Relaxed structures from a DFT study of these cases:
- N on O's site near the interface of amorphous Al2O3 on amorphous InGaZnO4
- N on O's site with added H near the interface of amorphous Al2O3 on amorphous InGaZnO4

They can include metastable forms and reference structures, such as a clean host or a free molecule. Learned potentials proposed many of the starting structures, and made any amorphous part.

A periodic cell (Al52Ga20In20NO157Zn20, charge +1), relaxed in HSE06:
270
Lattice="11 0 0 0 11 0 0 0 25.6374" pbc="T T T"
Ga 8.302 3.715 0.312
O 7.589 9.439 0.264
O 0.259 9.895 0.271
In 2.597 3.939 0.485
Zn 6.88 0.201 0.588
Zn 3.54 0.519 0.635
O 5.703 7.194 0.679
Ga 5.701 5.295 1.048
O 8.995 5.294 1.069
In 10.958 6.106 1.098
In 3.566 7.487 1.09
O 1.386 7.689 1.131
In 9.419 9.043 1.095
O 5.87 3.182 1.171
O 3.854 5.371 1.308
O 3.082 2.188 1.603
O 9.084 2.649 1.627
Zn 10.996 2.869 1.645
O 3.361 9.783 1.557
O 0.404 0.934 1.773
Zn 1.491 9.623 1.83
O 0.92 4.479 2.188
O 5.829 0.224 2.286
Ga 5.861 2.04 2.547
O 9.752 7.479 2.545
O 8.894 10.446 2.638
O 6.422 5.524 2.829
Zn 8.521 5.725 2.931
O 4.312 7.707 3.097
Ga 10.454 0.239 3.17
Ga 2.917 1.993 3.397
In 4.389 9.867 3.386
Zn 8.878 2.77 3.539
O 0.533 9.686 3.565
O 7.188 1.95 3.823
O 1.227 6.712 3.819
O 4.666 2.622 3.864
Ga 1.426 4.846 3.949
Ga 10.883 7.928 3.938
Zn 5.033 4.63 3.953
O 3.045 0.324 4.097
In 6.118 7.292 4.128
O 1.7 2.95 4.319
O 9.301 4.47 4.272
In 7.503 10.86 4.265
Zn 3.035 7.095 4.497
O 6.078 9.364 4.5
O 10.13 1.382 4.573
O 3.264 5.12 4.586
O 7.962 6.884 4.949
Zn 1.818 10.19 5.037
O 3.145 8.831 5.294
Ga 5.776 2.354 5.493
O 6.206 4.161 5.494
Zn 0.162 2.828 5.629
O 8.806 10.041 5.711
O 0.852 4.756 5.842
O 10.647 8 5.759
In 8.191 4.957 5.917
O 6.768 0.933 6.046
O 5.176 6.753 5.972
In 2.817 3.945 6.337
O 4.217 2.296 6.577
In 8.577 8.154 6.605
In 9.867 0.463 6.741
O 0.887 10.576 6.729
Zn 0.179 6.252 6.751
In 4.586 8.518 6.794
Zn 2.84 0.899 7.117
O 9.815 2.537 7.133
O 1.547 2.422 7.155
Zn 5.617 5.354 7.333
O 9.305 6.22 7.324
Ga 0.494 8.851 7.256
O 4.347 10.525 7.345
O 1.569 7.443 7.606
O 6.81 8.762 7.659
O 7.406 4.378 7.784
In 6.556 10.901 7.793
O 3.985 4.465 7.985
O 8.549 0.403 8.42
O 10.025 8.84 8.379
In 8.122 2.566 8.549
Ga 4.435 2.708 8.559
O 6.101 1.895 8.717
In 0.295 2.967 8.796
O 4.191 8.353 8.878
Zn 8.484 5.51 9.01
O 3.37 1.131 9.11
O 5.916 6.127 9.209
Ga 4.068 10.242 9.223
Zn 2.301 7.386 9.348
O 0.114 0.981 9.478
O 9.493 3.84 9.632
In 6.306 8.139 9.672
O 5.844 10.354 9.842
O 1.634 3.93 10.016
Ga 9.977 7.944 10.021
Zn 1.795 0.572 10.21
O 8.285 7.108 10.173
Ga 4.716 5.296 10.314
O 4.498 3.445 10.373
O 0.458 6.954 10.371
In 9.482 0.231 10.467
O 2.651 9.81 10.472
Zn 6.125 1.315 10.616
O 8.031 1.721 10.658
O 3.218 6.401 10.669
Ga 2.848 3.137 11.226
O 9.754 9.356 11.251
In 1.112 5.384 11.61
In 9.163 3.077 11.72
N 3.267 9.367 11.727
O 2.228 1.529 11.784
Ga 4.161 7.53 11.898
O 5.417 5.951 11.969
Zn 7.483 6.387 11.976
O 5.854 8.487 11.966
O 5.232 1.24 12.265
O 10.966 3.693 12.306
O 8.103 4.667 12.446
Zn 4.882 10.364 12.433
O 10.106 1.048 12.484
O 2.789 4.378 12.54
Ga 0.891 1.304 12.998
Ga 9.752 8.942 13.069
O 8.238 7.826 13.211
Ga 2.183 9.132 13.306
Zn 4.354 4.96 13.425
O 0.474 8.288 13.442
O 3.29 7.434 13.486
O 0.483 5.662 13.636
Ga 5.938 2.063 13.706
O 7.803 2.227 13.752
Ga 6.614 8.482 13.773
O 1.419 10.779 13.889
O 5.866 3.867 13.997
Al 0.028 4.039 14.113
Al 7.72 4.128 14.082
O 6.16 10.227 14.079
O 0.827 2.468 14.36
O 9.457 10.012 14.533
Al 0.572 7.002 14.675
In 9.272 1.118 14.79
O 9.387 3.849 14.863
O 7.423 5.635 15.059
O 3.019 9.267 15.082
O 5.696 7.653 15.239
O 4.099 5.733 15.334
Al 3.604 7.552 15.308
O 5.306 1.502 15.385
O 10.136 7.284 15.629
Al 1.863 10.478 15.624
O 1.942 6.793 15.708
Al 6.136 10.966 15.687
O 3.033 3.422 15.808
Al 5.79 5.747 15.847
O 0.643 4.294 16.027
Al 9.769 9.035 16.008
Al 1.36 2.543 16.084
Al 2.426 5.076 16.068
Al 8.571 6.546 16.104
O 7.788 0.344 16.213
O 2.199 1.022 16.303
Al 4.559 2.802 16.417
O 8.136 8.325 16.351
O 0.392 9.715 16.373
O 10.463 1.9 16.474
Al 9.757 3.595 16.679
O 5.704 4.152 16.785
O 5.477 9.791 16.809
Al 6.469 8.271 16.943
O 8.027 2.836 17.248
O 8.891 5.171 17.208
O 3.916 7.693 17.283
O 6.651 6.441 17.364
Al 7.243 4.351 17.633
O 2.678 10.19 17.699
Al 7.866 1.175 17.777
O 2.474 5.237 17.839
O 4.255 1.967 17.926
Al 4.135 9.337 17.854
O 1.495 2.609 18.046
Al 2.594 1.075 18.139
Al 0.934 9.609 18.081
Al 2.696 6.898 18.33
O 10.289 3.544 18.494
O 6.451 0.563 18.645
O 1.339 7.971 18.55
O 10.168 9.123 18.601
Al 10.85 1.818 18.653
Al 1.125 4.33 18.653
O 6.698 8.526 18.722
O 0.832 0.234 18.834
O 9.287 0.843 18.762
O 0.093 5.772 18.912
Al 9.428 5.08 19.216
Al 7.177 6.819 19.159
O 7.431 4.777 19.337
O 8.915 6.862 19.329
Al 10.671 7.469 19.289
Al 5.085 1.542 19.466
O 4.511 9.371 19.636
Al 9.453 10.335 19.667
Al 6.345 9.998 19.796
O 3.306 0.916 19.879
O 3.434 6.755 19.936
O 1.868 4.255 20.344
O 0.428 1.941 20.445
O 5.926 6.417 20.363
O 5.963 2.828 20.452
O 7.961 10.194 20.505
Al 0.942 0.22 20.72
Al 4.814 7.789 20.738
Al 6.135 4.649 20.796
O 5.536 0.383 20.877
O 9.745 4.729 20.942
O 2.041 9.777 20.862
Al 3.722 10.505 20.933
O 0.085 7.498 21.016
Al 2.931 5.495 21.058
O 10.409 10.405 21.099
Al 1.289 3.011 21.477
O 6.164 8.814 21.458
O 4.358 4.597 21.647
Al 6.584 1.682 21.805
Al 0.033 5.796 21.807
Al 1.644 8.184 21.781
O 3.588 8.225 22.02
Al 7.575 9.625 22.127
O 8.252 2.35 22.244
O 1.797 6.285 22.152
O 7.176 4.862 22.308
Al 8.866 4.204 22.393
O 0.974 0.496 22.53
O 2.677 2.47 22.513
O 0.406 3.97 22.632
O 3.838 10.936 22.746
Al 4.136 3.378 22.914
Al 10.591 10.251 22.876
O 6.977 0.112 22.995
O 9.037 9.077 22.986
O 5.602 2.408 23.12
O 9.771 5.943 23.092
Al 2.444 0.859 23.303
O 0.753 8.874 23.288
Al 4.138 7.911 23.645
Al 6.58 5.758 23.719
O 5.033 6.452 23.651
Al 5.333 10.827 23.695
Al 9.272 7.468 23.761
Al 8.694 1.715 23.854
O 9.979 0.517 24.193
O 9.305 3.529 24.206
O 7.58 7.159 24.205
O 5.364 9.132 24.249
Al 0.095 3.89 24.326
O 4.067 3.478 24.682
O 2.824 8.04 24.78
O 2.115 0.511 24.957
Al 5.713 2.637 25.01
Al 1.041 8.398 25.016
O 6.695 4.603 25.109
O 5.183 0.803 25.187
O 7.5 1.938 25.168
O 1.017 5.089 25.204
O 10.267 7.657 25.228
Al 6.551 8.211 25.201
O 0.55 2.542 25.359
Al 0.418 0.721 25.518

A periodic cell (Al52Ga20In20NO157Zn20, net moment 1 μB), relaxed in HSE06:
270
Lattice="11 0 0 0 11 0 0 0 25.6374" pbc="T T T"
O 7.579 9.457 0.219
O 0.268 9.903 0.234
Ga 8.303 3.753 0.309
In 2.584 3.944 0.487
O 5.692 7.19 0.649
Zn 6.92 0.225 0.65
Zn 3.55 0.534 0.665
Ga 5.686 5.304 1.075
O 8.971 5.329 1.087
In 3.567 7.502 1.078
O 1.382 7.699 1.12
In 9.407 9.061 1.056
O 5.848 3.216 1.176
In 10.947 6.123 1.153
O 3.834 5.384 1.289
O 3.065 2.204 1.626
O 9.086 2.68 1.611
Zn 10.996 2.881 1.625
O 3.347 9.79 1.57
O 0.394 0.95 1.728
Zn 1.467 9.631 1.827
O 0.918 4.473 2.195
O 5.82 0.283 2.315
O 9.671 7.522 2.533
O 8.812 10.557 2.475
Ga 5.822 2.099 2.574
O 6.366 5.553 2.867
Zn 8.432 5.797 2.947
Ga 10.377 0.272 3.086
O 4.263 7.675 3.094
Ga 2.848 2.005 3.423
Zn 8.857 2.841 3.52
O 0.42 9.708 3.497
In 4.273 9.852 3.457
O 7.167 2.039 3.835
O 1.087 6.702 3.755
O 4.601 2.644 3.886
Zn 4.984 4.653 3.98
Ga 1.362 4.852 3.984
Ga 10.763 7.962 3.967
O 2.91 0.324 4.086
In 7.378 10.89 4.129
O 9.291 4.537 4.26
In 5.991 7.309 4.311
O 1.64 2.978 4.354
Zn 2.897 7.104 4.355
O 6.036 9.36 4.371
O 10.114 1.437 4.483
O 3.212 5.148 4.608
O 7.871 6.875 5.02
Zn 1.634 10.188 5.035
O 2.996 8.841 5.175
Ga 5.682 2.374 5.52
O 6.14 4.186 5.544
O 8.751 10.04 5.476
Zn 0.15 2.899 5.678
O 10.621 8.084 5.764
O 6.511 0.82 5.933
O 0.855 4.856 5.905
In 8.242 4.98 5.956
O 5.005 6.841 6.14
In 2.787 4.001 6.416
In 9.757 0.504 6.479
O 4.127 2.292 6.625
In 8.641 8.212 6.578
Zn 0.263 6.49 6.719
O 0.792 10.703 6.71
O 9.741 2.561 7.043
In 3.856 8.312 7.013
Zn 2.737 0.866 7.237
O 1.505 2.48 7.205
Zn 5.627 5.367 7.338
O 9.376 6.27 7.365
O 4.115 10.364 7.468
O 1.725 7.63 7.601
In 6.298 10.79 7.693
O 7.426 4.382 7.776
O 7.009 8.779 7.762
Ga 0.773 9.235 7.856
O 8.409 0.387 8.123
O 4.003 4.468 8.063
In 8.084 2.519 8.51
Ga 4.411 2.647 8.579
O 10.075 8.994 8.592
O 6.082 1.84 8.668
In 0.23 2.973 8.808
Zn 8.54 5.474 9.003
O 4.174 8.282 9.125
O 3.319 1.139 9.215
O 5.924 6.091 9.231
O 1.868 9.696 9.308
Ga 3.854 10.146 9.485
O 10.941 1.065 9.566
O 9.434 3.767 9.636
Zn 2.211 7.58 9.593
In 6.297 8.117 9.619
O 5.781 10.321 9.814
In 9.336 10.888 9.943
O 1.657 3.865 9.997
Ga 9.971 7.877 10.117
Zn 1.612 0.409 10.175
Ga 4.66 5.213 10.209
O 8.307 7.034 10.21
O 4.514 3.372 10.372
O 0.46 6.884 10.38
Zn 6.16 1.184 10.572
O 8.101 1.478 10.583
O 3.213 6.355 10.741
Ga 2.856 2.964 11.153
O 9.733 9.353 11.267
In 1.176 5.276 11.572
O 2.131 1.393 11.713
In 9.193 2.818 11.737
N 3.314 9.823 11.661
Zn 7.567 6.241 11.949
O 5.468 5.745 11.966
Ga 4.332 7.223 11.999
O 5.787 8.405 11.986
O 5.313 1.267 12.265
O 10.938 3.675 12.273
O 8.137 4.504 12.407
O 2.824 4.202 12.495
Zn 4.956 10.392 12.525
O 10.115 1.083 12.805
Ga 0.926 1.307 13.073
Ga 9.787 8.948 13.072
O 8.274 7.773 13.167
Ga 2.292 9.233 13.23
Zn 4.357 4.711 13.426
O 3.275 7.527 13.405
O 0.553 8.325 13.368
O 0.616 5.633 13.606
Ga 6.003 2.033 13.729
Ga 6.668 8.435 13.747
O 7.839 2.2 13.82
O 1.491 10.79 13.945
O 5.914 3.828 14.076
Al 0.069 4.029 14.053
Al 7.787 4.074 14.077
O 6.259 10.195 14.072
O 1.018 2.571 14.348
Al 0.667 7.025 14.582
O 9.471 9.928 14.574
In 9.333 1.052 14.807
O 9.463 3.888 14.858
O 7.472 5.607 15.03
O 3.121 9.28 15.07
O 5.743 7.628 15.213
O 4.133 5.735 15.253
Al 3.651 7.559 15.277
O 5.341 1.452 15.396
O 10.217 7.248 15.547
O 1.997 6.808 15.67
Al 1.95 10.454 15.661
Al 6.203 10.932 15.686
O 3.099 3.437 15.83
Al 5.824 5.708 15.803
Al 8.669 6.494 16.028
Al 9.841 8.972 16.022
Al 1.424 2.557 16.09
O 0.693 4.301 16.107
Al 2.462 5.087 16.061
O 7.843 0.316 16.231
O 2.248 1.023 16.316
Al 4.611 2.776 16.42
O 8.213 8.237 16.369
O 0.458 9.678 16.377
O 10.531 1.902 16.45
Al 9.83 3.601 16.665
O 5.739 4.133 16.777
O 5.547 9.75 16.797
Al 6.531 8.219 16.934
O 8.072 2.835 17.234
O 8.934 5.17 17.197
O 3.954 7.682 17.267
O 6.642 6.4 17.362
Al 7.281 4.356 17.613
O 2.728 10.175 17.682
Al 7.908 1.178 17.775
O 2.526 5.252 17.833
Al 4.192 9.321 17.834
O 4.299 1.954 17.933
Al 2.636 1.071 18.145
O 1.544 2.604 18.061
Al 0.98 9.598 18.088
Al 2.745 6.903 18.332
O 10.324 3.534 18.492
O 6.492 0.554 18.641
Al 1.157 4.338 18.612
O 1.38 7.963 18.561
O 10.203 9.113 18.591
Al 10.897 1.815 18.651
O 6.744 8.504 18.713
O 0.878 0.227 18.831
O 9.334 0.839 18.754
O 0.118 5.769 18.89
Al 7.207 6.792 19.147
Al 9.461 5.067 19.213
O 7.466 4.761 19.327
O 8.944 6.847 19.339
Al 10.697 7.457 19.285
Al 5.124 1.525 19.469
O 4.551 9.359 19.621
Al 9.485 10.328 19.659
Al 6.383 9.98 19.785
O 3.343 0.899 19.88
O 3.473 6.754 19.938
O 1.882 4.267 20.327
O 0.459 1.934 20.448
O 5.957 6.402 20.356
O 5.992 2.816 20.455
O 7.994 10.192 20.501
Al 0.975 0.215 20.722
Al 4.852 7.779 20.736
Al 6.158 4.636 20.789
O 5.57 0.367 20.871
O 9.775 4.715 20.94
O 2.067 9.771 20.851
Al 3.758 10.485 20.936
Al 2.956 5.491 21.049
O 0.112 7.488 21.009
O 10.441 10.398 21.09
O 6.201 8.802 21.444
Al 1.311 3.025 21.464
O 4.378 4.583 21.634
Al 6.6 1.673 21.815
Al 0.062 5.791 21.807
Al 1.666 8.184 21.774
O 3.618 8.25 22.004
O 1.832 6.292 22.146
Al 7.594 9.63 22.125
O 8.265 2.352 22.249
O 7.19 4.862 22.304
Al 8.876 4.21 22.389
O 1.001 0.479 22.534
O 2.694 2.468 22.495
O 0.449 3.992 22.632
O 3.866 10.945 22.746
Al 4.148 3.375 22.911
Al 10.609 10.25 22.872
O 6.987 0.111 22.996
O 9.056 9.081 22.98
O 5.612 2.405 23.123
O 9.786 5.948 23.079
Al 2.469 0.864 23.302
O 0.765 8.864 23.275
O 5.036 6.453 23.606
Al 4.144 7.914 23.634
Al 6.581 5.759 23.714
Al 5.349 10.836 23.72
Al 9.278 7.469 23.755
Al 8.707 1.734 23.865
O 9.993 0.533 24.177
O 9.318 3.549 24.198
O 7.583 7.164 24.189
O 5.362 9.132 24.239
Al 0.106 3.921 24.323
O 4.064 3.476 24.678
O 2.827 8.04 24.765
O 2.144 0.53 24.958
Al 5.717 2.646 25.019
Al 1.04 8.391 25.01
O 6.692 4.612 25.105
O 5.197 0.811 25.209
O 7.507 1.96 25.172
O 0.998 5.119 25.224
O 10.265 7.66 25.222
Al 6.551 8.215 25.189
O 0.574 2.561 25.332
Al 0.437 0.734 25.496

A periodic cell (Al52Ga20In20NO157Zn20, charge -1), relaxed in HSE06:
270
Lattice="11 0 0 0 11 0 0 0 25.6374" pbc="T T T"
O 7.576 9.461 0.216
O 0.27 9.906 0.228
Ga 8.294 3.752 0.309
In 2.572 3.948 0.473
Zn 6.907 0.226 0.648
O 5.689 7.194 0.649
Zn 3.548 0.544 0.664
Ga 5.677 5.306 1.071
O 8.953 5.333 1.085
In 3.557 7.506 1.08
O 1.374 7.703 1.116
In 9.405 9.072 1.056
O 5.841 3.215 1.174
In 10.931 6.131 1.15
O 3.825 5.388 1.27
O 3.048 2.216 1.616
O 9.074 2.686 1.615
Zn 10.986 2.885 1.628
O 3.339 9.792 1.552
O 0.377 0.953 1.724
Zn 1.462 9.637 1.833
O 0.897 4.488 2.191
O 5.793 0.288 2.296
O 9.669 7.527 2.525
O 8.808 10.554 2.482
Ga 5.818 2.099 2.575
O 6.353 5.557 2.858
Zn 8.422 5.8 2.954
Ga 10.375 0.272 3.095
O 4.243 7.688 3.093
Ga 2.838 2.018 3.415
In 4.269 9.868 3.437
Zn 8.847 2.836 3.528
O 0.426 9.717 3.509
O 1.096 6.731 3.747
O 7.164 2.013 3.835
O 4.592 2.643 3.877
O 2.884 0.325 4.044
Zn 4.979 4.652 3.991
Ga 1.354 4.878 3.975
Ga 10.758 7.973 3.963
In 7.375 10.889 4.156
O 1.635 3 4.341
O 9.273 4.536 4.26
In 5.98 7.309 4.295
O 6.032 9.359 4.342
Zn 2.895 7.13 4.384
O 10.108 1.439 4.485
O 3.204 5.171 4.588
O 7.86 6.876 5
Zn 1.639 10.229 5.073
O 3.012 8.88 5.191
Ga 5.665 2.37 5.528
O 6.154 4.171 5.512
O 8.752 10.051 5.485
Zn 0.118 2.911 5.662
O 10.581 8.07 5.75
O 6.444 0.785 5.941
O 0.828 4.878 5.883
In 8.212 4.977 5.957
O 5.019 6.883 6.139
In 2.757 3.998 6.384
In 9.752 0.505 6.515
O 4.119 2.315 6.618
In 8.612 8.218 6.571
Zn 0.227 6.503 6.72
O 0.761 10.691 6.734
O 9.696 2.572 7.023
In 3.885 8.378 7.016
O 1.454 2.486 7.165
Zn 2.761 0.945 7.385
Zn 5.614 5.454 7.4
O 9.337 6.281 7.37
O 1.705 7.658 7.605
O 4.036 10.41 7.647
O 7.386 4.393 7.772
O 7 8.802 7.781
In 6.225 10.814 7.753
Ga 0.797 9.274 7.933
O 3.972 4.553 7.967
O 8.38 0.386 8.141
In 8.063 2.522 8.499
Ga 4.448 2.811 8.56
O 10.098 9.02 8.649
O 6.058 1.859 8.66
In 0.228 3.001 8.811
Zn 8.488 5.488 9.023
O 4.228 8.143 9.072
O 3.218 1.543 9.296
O 6.009 6.082 9.307
O 1.898 9.738 9.372
O 10.932 1.072 9.528
Zn 2.218 7.378 9.506
O 9.398 3.764 9.618
In 6.391 8.117 9.673
Ga 3.83 9.857 9.74
O 1.657 3.929 9.949
O 5.735 10.309 9.855
In 9.335 10.895 9.961
Zn 1.635 0.475 10.155
O 8.353 7.048 10.243
Ga 10.012 7.888 10.166
O 4.642 3.493 10.359
Ga 4.759 5.317 10.413
O 0.481 6.868 10.398
Zn 6.11 1.216 10.564
O 8.073 1.47 10.598
O 3.217 6.366 10.787
Ga 2.918 2.923 10.979
O 9.754 9.37 11.312
In 1.3 5.282 11.592
O 2.108 1.43 11.706
In 9.156 2.852 11.705
N 3.505 9.42 11.674
Zn 7.529 6.302 11.997
Ga 4.255 7.574 11.954
O 6.05 8.409 11.964
O 5.436 5.949 12.069
O 10.895 3.76 12.189
O 5.292 1.246 12.272
O 2.895 4.121 12.409
O 8.104 4.531 12.405
Zn 5.018 10.351 12.495
O 10.13 1.172 12.833
Ga 0.959 1.342 13.093
Ga 9.833 8.93 13.111
Ga 2.338 9.2 13.204
O 8.373 7.725 13.276
Zn 4.32 4.857 13.398
O 0.59 8.298 13.389
O 3.276 7.415 13.49
Ga 5.956 2.079 13.716
O 0.741 5.58 13.686
O 7.807 2.23 13.847
Ga 6.742 8.428 13.766
Al 0.01 4.025 13.927
O 1.518 10.786 13.903
O 5.877 3.873 14.049
Al 7.765 4.088 14.075
O 6.296 10.185 14.083
O 1.003 2.648 14.362
Al 0.726 7.011 14.615
O 9.508 9.937 14.598
In 9.314 1.06 14.804
O 9.49 3.945 14.857
O 7.474 5.594 15.054
O 3.138 9.282 15.068
O 5.771 7.62 15.224
O 4.132 5.724 15.317
Al 3.66 7.551 15.293
O 5.33 1.458 15.387
O 10.256 7.24 15.561
Al 1.95 10.453 15.622
Al 6.207 10.941 15.676
Al 5.827 5.699 15.813
O 2.006 6.812 15.766
O 3.078 3.426 15.859
Al 8.704 6.481 16.007
Al 9.862 8.962 16.045
Al 1.4 2.557 16.117
Al 2.499 5.089 16.113
O 7.841 0.324 16.235
O 2.224 1.014 16.306
O 10.52 1.907 16.423
Al 4.604 2.773 16.42
O 0.715 4.29 16.398
O 8.232 8.215 16.375
O 0.487 9.668 16.374
Al 9.844 3.605 16.681
O 5.744 4.115 16.779
O 5.567 9.76 16.799
Al 6.537 8.209 16.926
O 8.075 2.839 17.231
O 8.936 5.173 17.206
O 3.981 7.702 17.282
O 6.629 6.388 17.383
Al 7.283 4.361 17.611
O 2.746 10.187 17.707
Al 7.914 1.184 17.776
Al 4.214 9.339 17.837
O 4.299 1.935 17.929
O 2.605 5.251 17.882
Al 2.637 1.058 18.146
O 1.537 2.553 18.104
Al 0.999 9.595 18.084
Al 2.765 6.918 18.331
O 10.292 3.507 18.527
Al 1.128 4.346 18.476
O 6.501 0.558 18.65
O 1.39 7.965 18.574
O 10.199 9.099 18.561
Al 10.899 1.811 18.704
O 6.753 8.507 18.711
O 9.336 0.83 18.758
O 0.863 0.201 18.858
O 0.103 5.771 18.851
Al 7.208 6.793 19.145
Al 9.461 5.061 19.214
O 7.463 4.753 19.332
Al 10.698 7.448 19.272
O 8.941 6.844 19.359
Al 5.123 1.52 19.468
O 4.566 9.366 19.628
Al 9.496 10.312 19.648
Al 6.394 9.981 19.781
O 3.35 0.895 19.889
O 3.477 6.779 19.95
O 1.844 4.282 20.294
O 5.961 6.405 20.362
O 0.444 1.907 20.488
O 5.987 2.816 20.453
O 8.005 10.185 20.499
Al 0.974 0.193 20.737
Al 4.856 7.782 20.743
Al 6.157 4.637 20.779
O 5.581 0.367 20.878
O 9.775 4.717 20.944
O 2.075 9.761 20.858
Al 3.762 10.48 20.94
Al 2.942 5.482 21.011
O 0.12 7.475 20.997
O 10.442 10.367 21.092
Al 1.308 3.045 21.436
O 6.208 8.801 21.454
O 4.366 4.58 21.615
Al 6.597 1.677 21.81
Al 0.07 5.784 21.8
Al 1.673 8.17 21.767
O 3.627 8.261 22.012
O 1.843 6.286 22.14
Al 7.599 9.633 22.124
O 8.262 2.353 22.244
O 7.186 4.861 22.302
Al 8.873 4.21 22.385
O 1.001 0.442 22.55
O 2.683 2.466 22.479
O 0.454 3.993 22.629
O 3.868 10.951 22.748
Al 4.138 3.376 22.895
Al 10.608 10.232 22.876
O 6.995 0.114 23.002
O 9.053 9.077 22.987
O 5.608 2.411 23.117
O 9.794 5.946 23.081
Al 2.466 0.868 23.298
O 0.757 8.839 23.274
O 5.035 6.452 23.608
Al 4.144 7.913 23.637
Al 6.579 5.757 23.71
Al 5.351 10.836 23.717
Al 9.279 7.464 23.756
Al 8.697 1.729 23.86
O 9.986 0.532 24.177
O 9.31 3.55 24.192
O 7.583 7.158 24.192
O 5.362 9.133 24.241
Al 0.096 3.928 24.316
O 4.053 3.477 24.664
O 2.826 8.038 24.765
O 2.141 0.548 24.958
Al 5.71 2.652 25.012
Al 1.039 8.388 25.01
O 6.682 4.608 25.1
O 5.192 0.817 25.201
O 7.501 1.964 25.169
O 0.986 5.127 25.22
O 10.256 7.663 25.226
Al 6.551 8.214 25.189
O 0.561 2.569 25.331
Al 0.432 0.74 25.492
